Relaxed point defects in Zr3O3N2 (Cmcm)

Each is one defect in a periodic cell, named by the atoms that it adds and removes. Nearby atoms may have rearranged, and its site needn't be the most stable one. Unless it was free, the lattice is the bulk crystal's, which may come from another functional.

One N vacancy (N19O30Zr30, charge +1), loosely relaxed in r2SCAN:
79
Lattice="0 -10.6426 0 0 0 10.6463 -10.1207 -5.3213 0" pbc="T T T"
Zr -8.037 -12.158 0.63
Zr -4.029 -12.16 0.612
Zr -6.091 -6.838 0.613
Zr -2.083 -6.832 0.622
Zr 0 -1.52 0.624
N -6.079 -12.754 0.834
N -8.098 -7.46 0.844
N -4.04 -7.436 0.833
N -2.021 -2.138 0.845
O -8.156 -10.18 1.234
O -4.038 -10.166 1.22
O -0.002 -10.144 1.203
O -1.95 -4.858 1.234
O -6.077 -4.844 1.222
O -8.148 -13.246 2.59
O -1.978 -7.925 2.592
Zr -0.003 -8.653 2.687
Zr -8.097 -8.612 2.668
Zr -4.042 -8.614 2.661
O -6.062 -7.958 2.654
Zr -6.08 -3.289 2.661
Zr -2.024 -3.29 2.667
O -4.06 -2.637 2.654
O 0.001 -2.614 2.666
O -10.11 -15.508 4.076
O -8.084 -10.175 4.096
O -4.028 -10.177 4.084
O -6.081 -4.854 4.084
O -2.028 -4.854 4.096
N -6.096 -12.784 4.466
N -8.089 -7.463 4.485
N -4.028 -7.464 4.466
N -0.001 -7.48 4.474
N -2.032 -2.143 4.484
Zr -8.109 -12.156 4.717
Zr -4.059 -12.171 4.703
Zr -6.063 -6.848 4.702
Zr -2.015 -6.837 4.714
Zr 0 -1.54 4.706
Zr -8.085 -9.111 5.941
Zr -4.035 -9.122 5.935
Zr 0 -9.125 5.947
Zr -6.088 -3.8 5.935
Zr -2.037 -3.792 5.941
N -8.105 -13.816 6.17
N -6.057 -8.496 6.162
N -2.019 -8.495 6.169
N -4.065 -3.176 6.162
N -0.001 -3.183 6.157
O -4.066 -11.109 6.548
O -6.068 -5.787 6.548
O -8.118 -11.106 6.556
O -2.014 -5.786 6.556
O -0.006 -0.47 6.551
O -6.09 -13.338 8
Zr -8.101 -12.66 7.99
Zr -4.054 -12.673 7.983
O -8.091 -8.021 7.983
O -4.032 -8.019 8.002
O -0.001 -8.037 7.984
Zr -6.065 -7.351 7.983
Zr -2.018 -7.338 7.99
O -2.031 -2.701 7.984
Zr 0 -2.047 7.972
O -8.075 -11.1 9.422
O -4.024 -11.1 9.41
O -6.103 -5.777 9.411
O -2.063 -5.776 9.418
O -0.009 -0.477 9.405
N -8.137 -13.79 9.849
N -6.065 -8.495 9.815
N -4.058 -3.174 9.814
N -0.001 -3.172 9.807
N -1.985 -8.466 9.854
Zr -0.002 -9.164 9.962
Zr -8.104 -9.111 10.028
Zr -4.045 -9.116 10.018
Zr -6.079 -3.792 10.022
Zr -2.018 -3.79 10.031

One N vacancy (N39O60Zr60, charge +3), loosely relaxed in r2SCAN:
159
Lattice="8.0965 10.6426 0 -8.0965 0 -10.6463 -4.0483 10.6426 10.6463" pbc="T T T"
Zr -5.828 3.872 -10.041
N -2.015 8.53 -9.802
O 0.003 11.267 -9.534
O -6.198 2.741 -8.18
Zr -2.029 7.363 -7.985
O -4.049 8.032 -7.994
O -0.001 8.04 -7.991
Zr -8.092 1.882 -7.843
O -6.089 5.797 -6.559
O -2.048 5.787 -6.555
O -4.015 11.125 -6.576
O 0.006 11.08 -6.542
N -8.088 3.14 -6.15
N -4.091 3.185 -6.21
N -6.07 8.517 -6.167
N -2.026 8.495 -6.158
Zr -2.028 3.8 -5.962
Zr -6.085 3.831 -5.917
Zr -4.047 9.124 -5.943
Zr 0.001 9.061 -5.91
Zr -2.002 14.462 -5.921
Zr -4.055 1.523 -4.716
Zr -6.074 6.871 -4.71
Zr -2.04 6.852 -4.705
Zr -4.038 12.173 -4.703
Zr 0.005 12.175 -4.615
N -2.04 2.157 -4.492
N -8.094 7.479 -4.49
N -4.051 7.477 -4.487
N -0.002 7.462 -4.479
N -2.017 12.793 -4.468
N 2.032 12.8 -4.459
O -6.063 4.865 -4.096
O -2.003 4.854 -4.095
O -4.049 10.196 -4.106
O 0.004 10.182 -4.099
O 4.057 10.19 -4.107
O -2.005 15.502 -4.107
Zr -2.023 3.334 -2.68
O -10.124 7.923 -2.679
O -6.082 7.966 -2.667
O -2.027 7.961 -2.664
O 2.033 7.967 -2.664
Zr -8.107 8.623 -2.677
Zr -4.055 8.628 -2.664
Zr 0 8.622 -2.656
Zr 4.061 8.62 -2.677
O -4.055 13.283 -2.664
O 0.008 13.276 -2.656
Zr -6.071 13.945 -2.677
O -4.016 2.619 -2.621
Zr 2.034 13.947 -2.647
Zr -2.035 13.95 -2.648
O 4.104 10.211 -1.251
O -6.126 4.871 -1.238
O -2.157 4.89 -1.249
O 2.161 4.9 -1.247
O -8.154 10.213 -1.248
O -4.051 10.188 -1.24
O -0.001 10.188 -1.237
O -6.018 15.517 -1.246
O -2.033 15.517 -1.234
N 0.003 7.476 -0.851
Zr -0.001 1.387 -0.83
N -8.106 7.502 -0.837
N -4.056 7.48 -0.844
N 4.059 7.502 -0.837
N -6.085 12.785 -0.842
N -2.024 12.794 -0.844
N 2.034 12.782 -0.83
N -4.046 18.147 -0.822
N -1.919 2.234 -0.723
Zr -8.076 12.166 -0.653
Zr -6.082 6.876 -0.628
Zr -2.022 6.886 -0.636
Zr 2.025 6.893 -0.632
Zr -4.04 12.16 -0.629
Zr -0.013 12.162 -0.613
Zr 4.027 12.161 -0.643
Zr -6.07 17.513 -0.623
Zr -2.02 17.507 -0.617
Zr -2.267 3.865 0.609
Zr -8.104 9.136 0.617
Zr -4.054 9.124 0.616
Zr -0.001 9.13 0.621
Zr 4.057 9.134 0.618
Zr -5.996 14.479 0.591
Zr -2.027 14.46 0.615
Zr 1.945 14.48 0.607
Zr -4.046 19.762 0.621
N -6.082 8.519 0.834
N -2.026 8.506 0.829
N 2.031 8.52 0.832
N -4.035 13.824 0.834
N -0.018 13.824 0.842
N -8.037 13.898 0.824
N 3.988 13.896 0.831
N -2.033 19.171 0.845
O -1.919 5.793 1.222
O 1.929 5.802 1.227
O -4.041 11.115 1.219
O -0.013 11.115 1.23
O 4.038 11.15 1.204
O -8.087 11.154 1.201
O -6.06 16.45 1.222
O -2.021 16.446 1.227
O 2.003 16.448 1.217
O 6.203 13.379 2.471
O -6.083 13.319 2.647
Zr -6.077 7.363 2.652
Zr -2.013 7.368 2.656
Zr 2.016 7.377 2.661
O -4.047 8.013 2.651
O 0.002 8.054 2.655
Zr -8.078 12.671 2.662
Zr -4.042 12.664 2.651
Zr -0.013 12.67 2.668
Zr 4.026 12.67 2.672
O -2.029 13.344 2.664
O 2.03 13.315 2.653
Zr -2.022 18.002 2.661
O -0.006 18.68 2.653
O -1.99 5.785 4.075
O -8.129 11.124 4.069
O -4.047 11.105 4.078
O -0.013 11.121 4.094
O -2.02 16.432 4.095
O 2.02 16.424 4.074
N 4.092 13.828 4.442
N -6.078 8.503 4.473
N -2.023 8.506 4.474
N -4.063 13.824 4.469
N 0 13.835 4.479
N -2.024 19.138 4.489
Zr -4.053 9.112 4.685
Zr -0.002 9.131 4.701
Zr -2.033 14.445 4.688
Zr 2.021 14.441 4.693
Zr -0.001 19.76 4.696
Zr -2.008 6.855 5.919
Zr -4.055 12.164 5.905
Zr -0.007 12.174 5.933
Zr -2.016 17.493 5.94
Zr 2.014 17.481 5.917
N 4.048 18.083 6.129
N -2.033 12.797 6.165
N 2.028 12.793 6.155
N -0.001 18.114 6.156
O -4.057 10.168 6.546
O 2.008 15.495 6.54
O -0.009 10.191 6.551
O -2.065 15.501 6.558
Zr 4.049 19.199 7.924
O -4.056 13.256 7.961
O -0.034 13.265 8.015
Zr -2.031 13.978 7.964
O 2.027 18.564 7.969
O -4.047 10.14 9.342
N -2.135 12.884 9.92

One N vacancy (N39O60Zr60, charge +2, atomic moments summing to 0.4 μB), relaxed in r2SCAN:
159
Lattice="8.0965 10.6426 0 -8.0965 0 -10.6463 -4.0483 10.6426 10.6463" pbc="T T T"
N -2.02 8.523 -9.807
O 0.001 11.205 -9.494
O -6.145 2.721 -8.102
Zr -2.027 7.361 -7.989
O -4.048 8.026 -7.995
O -0.001 8.038 -7.994
Zr -8.094 1.94 -7.894
O -6.079 5.796 -6.561
O -2.038 5.79 -6.559
O -4.026 11.12 -6.574
O 0.004 11.1 -6.564
N -8.091 3.159 -6.167
N -4.075 3.187 -6.195
N -6.071 8.512 -6.169
N -2.025 8.501 -6.166
Zr -2.027 3.803 -5.957
Zr -6.077 3.823 -5.927
Zr -4.047 9.123 -5.946
Zr 0 9.084 -5.926
Zr -2.013 14.458 -5.929
Zr -4.052 1.525 -4.718
Zr -6.072 6.864 -4.71
Zr -2.033 6.854 -4.71
Zr -4.042 12.173 -4.71
Zr 0.003 12.177 -4.655
N -2.034 2.154 -4.493
N -8.094 7.475 -4.493
N -4.048 7.474 -4.489
N -0.002 7.47 -4.487
N -2.018 12.791 -4.482
N 2.029 12.795 -4.477
O -6.063 4.864 -4.1
O -2.01 4.858 -4.095
O -4.046 10.192 -4.105
O 0.003 10.187 -4.106
O 4.051 10.187 -4.106
O -2.014 15.502 -4.107
Zr -2.022 3.317 -2.678
O -10.122 7.937 -2.677
O -6.076 7.963 -2.669
O -2.023 7.957 -2.667
O 2.027 7.96 -2.667
Zr -8.102 8.622 -2.677
Zr -4.05 8.624 -2.666
Zr 0 8.622 -2.661
Zr 4.054 8.617 -2.675
O -4.053 13.28 -2.667
O 0.007 13.273 -2.666
Zr -6.074 13.944 -2.674
Zr -2.03 13.947 -2.659
Zr 2.033 13.945 -2.658
O -4.025 2.623 -2.643
O -6.101 4.867 -1.241
O -2.086 4.872 -1.237
O 2.09 4.877 -1.236
O -8.133 10.203 -1.246
O -4.049 10.188 -1.241
O 0.002 10.189 -1.24
O 4.081 10.2 -1.247
O -6.044 15.513 -1.243
O -2.031 15.514 -1.239
N 0.002 7.474 -0.852
Zr -0.001 1.427 -0.76
N -1.963 2.195 -0.771
N -8.102 7.491 -0.843
N -4.051 7.473 -0.847
N 4.053 7.487 -0.841
N -6.087 12.79 -0.842
N -2.024 12.793 -0.847
N 2.037 12.788 -0.836
N -4.048 18.142 -0.834
Zr -6.078 6.867 -0.628
Zr -2.021 6.871 -0.631
Zr 2.022 6.874 -0.628
Zr -8.092 12.167 -0.646
Zr -4.045 12.168 -0.628
Zr -0.006 12.169 -0.618
Zr 4.042 12.164 -0.64
Zr -6.072 17.508 -0.624
Zr -2.023 17.507 -0.621
Zr -2.17 3.832 0.613
Zr 2.171 3.836 0.611
Zr -8.1 9.131 0.612
Zr -4.05 9.122 0.61
Zr 0 9.128 0.614
Zr 4.052 9.128 0.612
Zr -6.03 14.465 0.598
Zr -2.026 14.454 0.609
Zr 1.981 14.466 0.606
Zr -4.048 19.764 0.619
N -6.076 8.516 0.831
N -2.023 8.503 0.83
N 2.027 8.511 0.831
N -4.045 13.83 0.832
N -0.006 13.831 0.835
N -8.082 13.877 0.824
N 4.033 13.874 0.828
N -2.03 19.167 0.84
O -1.947 5.788 1.224
O 1.953 5.793 1.228
O -8.092 11.143 1.207
O -4.044 11.115 1.218
O -0.005 11.115 1.224
O 4.043 11.138 1.209
O -6.068 16.444 1.222
O -2.024 16.442 1.223
O 2.015 16.442 1.218
O 6.149 13.358 2.546
Zr -4.048 12.67 2.648
O -6.087 13.331 2.644
O 2.035 13.328 2.646
Zr -6.076 7.361 2.65
Zr -2.016 7.365 2.656
Zr 2.019 7.37 2.659
O -4.047 8.015 2.651
O 0.003 8.04 2.653
Zr -8.093 12.676 2.66
Zr -0.006 12.675 2.659
Zr 4.044 12.674 2.666
O -2.028 13.344 2.656
Zr -2.022 18.002 2.655
O -0.005 18.675 2.651
O -2.002 5.788 4.078
O -8.118 11.12 4.072
O -4.049 11.108 4.077
O -0.005 11.119 4.087
O -2.025 16.433 4.089
O 2.021 16.428 4.076
N -6.076 8.504 4.473
N -2.022 8.504 4.474
N -4.059 13.826 4.468
N 0.002 13.834 4.473
N 4.076 13.83 4.453
N -2.024 19.144 4.48
Zr -4.05 9.116 4.688
Zr -0.001 9.129 4.698
Zr -2.03 14.446 4.691
Zr 2.023 14.444 4.693
Zr 0 19.762 4.695
Zr -2.014 6.853 5.925
Zr -4.053 12.165 5.911
Zr -0.005 12.175 5.929
Zr -2.021 17.495 5.934
Zr 2.016 17.486 5.921
N 4.047 18.093 6.139
N -2.032 12.795 6.159
N 2.026 12.793 6.153
N -0.002 18.113 6.154
O -4.054 10.174 6.543
O -0.005 10.19 6.547
O 2.013 15.498 6.541
O -2.051 15.503 6.555
Zr 4.048 19.221 7.936
O -4.054 13.254 7.973
O -0.024 13.271 8
Zr -2.031 13.961 7.967
O 2.024 18.578 7.971
O -4.05 10.164 9.363
N -2.09 12.842 9.873
